Relaxed crystal structures

CsPd3Tl5 (P6/mmm), relaxed in r2SCAN:
{"group": "P6/mmm", "cell": {"a": 5.598, "c": 9.839}, "sites": [["Cs", "1a", 0, 0, 0], ["Pd", "3g", 0.5, 0, 0.5], ["Tl", "1b", 0, 0, 0.5], ["Tl", "4h", "1/3", "2/3", 0.2568]]}

Cs2Pd3Tl5 (R-3m), relaxed in r2SCAN:
{"group": "R-3m", "cell": {"a": 5.736, "c": 32.435}, "sites": [["Cs", "6c", 0, 0, 0.3703], ["Pd", "9d", 0.5, 0, 0.5], ["Tl", "3b", 0, 0, 0.5], ["Tl", "6c", 0, 0, 0.0954], ["Tl", "6c", 0, 0, 0.2378]]}

Cs3Pd3Tl4 (R-3m), relaxed in r2SCAN:
{"group": "R-3m", "cell": {"a": 5.547, "c": 54.698}, "sites": [["Cs", "3a", 0, 0, 0], ["Cs", "6c", 0, 0, 0.4174], ["Pd", "9d", 0.5, 0, 0.5], ["Tl", "6c", 0, 0, 0.1243], ["Tl", "6c", 0, 0, 0.209]]}

Cs2Pd3Tl4In (R-3m), relaxed in r2SCAN:
{"group": "R-3m", "cell": {"a": 5.674, "c": 32.805}, "sites": [["Cs", "6c", 0, 0, 0.37], ["Pd", "9d", 0.5, 0, 0.5], ["In", "3b", 0, 0, 0.5], ["Tl", "6c", 0, 0, 0.0959], ["Tl", "6c", 0, 0, 0.2374]]}

Cs2Pd3Tl3Pb2 (R-3m), relaxed in r2SCAN:
{"group": "R-3m", "cell": {"a": 5.785, "c": 32.22}, "sites": [["Cs", "6c", 0, 0, 0.3689], ["Pd", "9d", 0.5, 0, 0.5], ["Tl", "3b", 0, 0, 0.5], ["Tl", "6c", 0, 0, 0.0946], ["Pb", "6c", 0, 0, 0.2369]]}

Cs2MgPd3Tl4 (R-3m), relaxed in r2SCAN:
{"group": "R-3m", "cell": {"a": 5.646, "c": 33.046}, "sites": [["Cs", "6c", 0, 0, 0.37], ["Pd", "9d", 0.5, 0, 0.5], ["Mg", "3b", 0, 0, 0.5], ["Tl", "6c", 0, 0, 0.0968], ["Tl", "6c", 0, 0, 0.2367]]}

Cs3Pd3Tl4 (P3m1), relaxed in r2SCAN:
{"group": "P3m1", "cell": {"a": 5.657, "c": 17.142}, "sites": [["Pd", "3d", 0.5027, 0.4973, 0.5], ["Tl", "1a", 0, 0, 0.4841], ["Tl", "1b", "1/3", "2/3", 0.6348], ["Tl", "1c", "2/3", "1/3", 0.6379], ["Tl", "1b", "1/3", "2/3", 0.3721], ["Cs", "1a", 0, 0, 0.7695], ["Cs", "1c", "2/3", "1/3", 0.2831], ["Cs", "1b", "1/3", "2/3", 0.0369]]}

Cs2NaPd3Tl4 (R3m), relaxed in r2SCAN:
{"group": "R3m", "cell": {"a": 5.707, "c": 33.573}, "sites": [["Pd", "9b", 0.5017, 0.4983, 0.5], ["Tl", "3a", 0, 0, 0.4967], ["Tl", "3a", 0, 0, 0.7652], ["Tl", "3a", 0, 0, 0.9013], ["Tl", "3a", 0, 0, 0.2376], ["Na", "3a", 0, 0, 0.0963], ["Cs", "3a", 0, 0, 0.6269], ["Cs", "3a", 0, 0, 0.3674]]}

Cs2KPd3Tl4 (R3m), relaxed in r2SCAN:
{"group": "R3m", "cell": {"a": 5.668, "c": 44.449}, "sites": [["Pd", "9b", 0.5022, 0.4978, 0.5], ["Tl", "3a", 0, 0, 0.4947], ["Tl", "3a", 0, 0, 0.7826], ["Tl", "3a", 0, 0, 0.885], ["Tl", "3a", 0, 0, 0.2203], ["K", "3a", 0, 0, 0.1027], ["Cs", "3a", 0, 0, 0.6038], ["Cs", "3a", 0, 0, 0.3751]]}
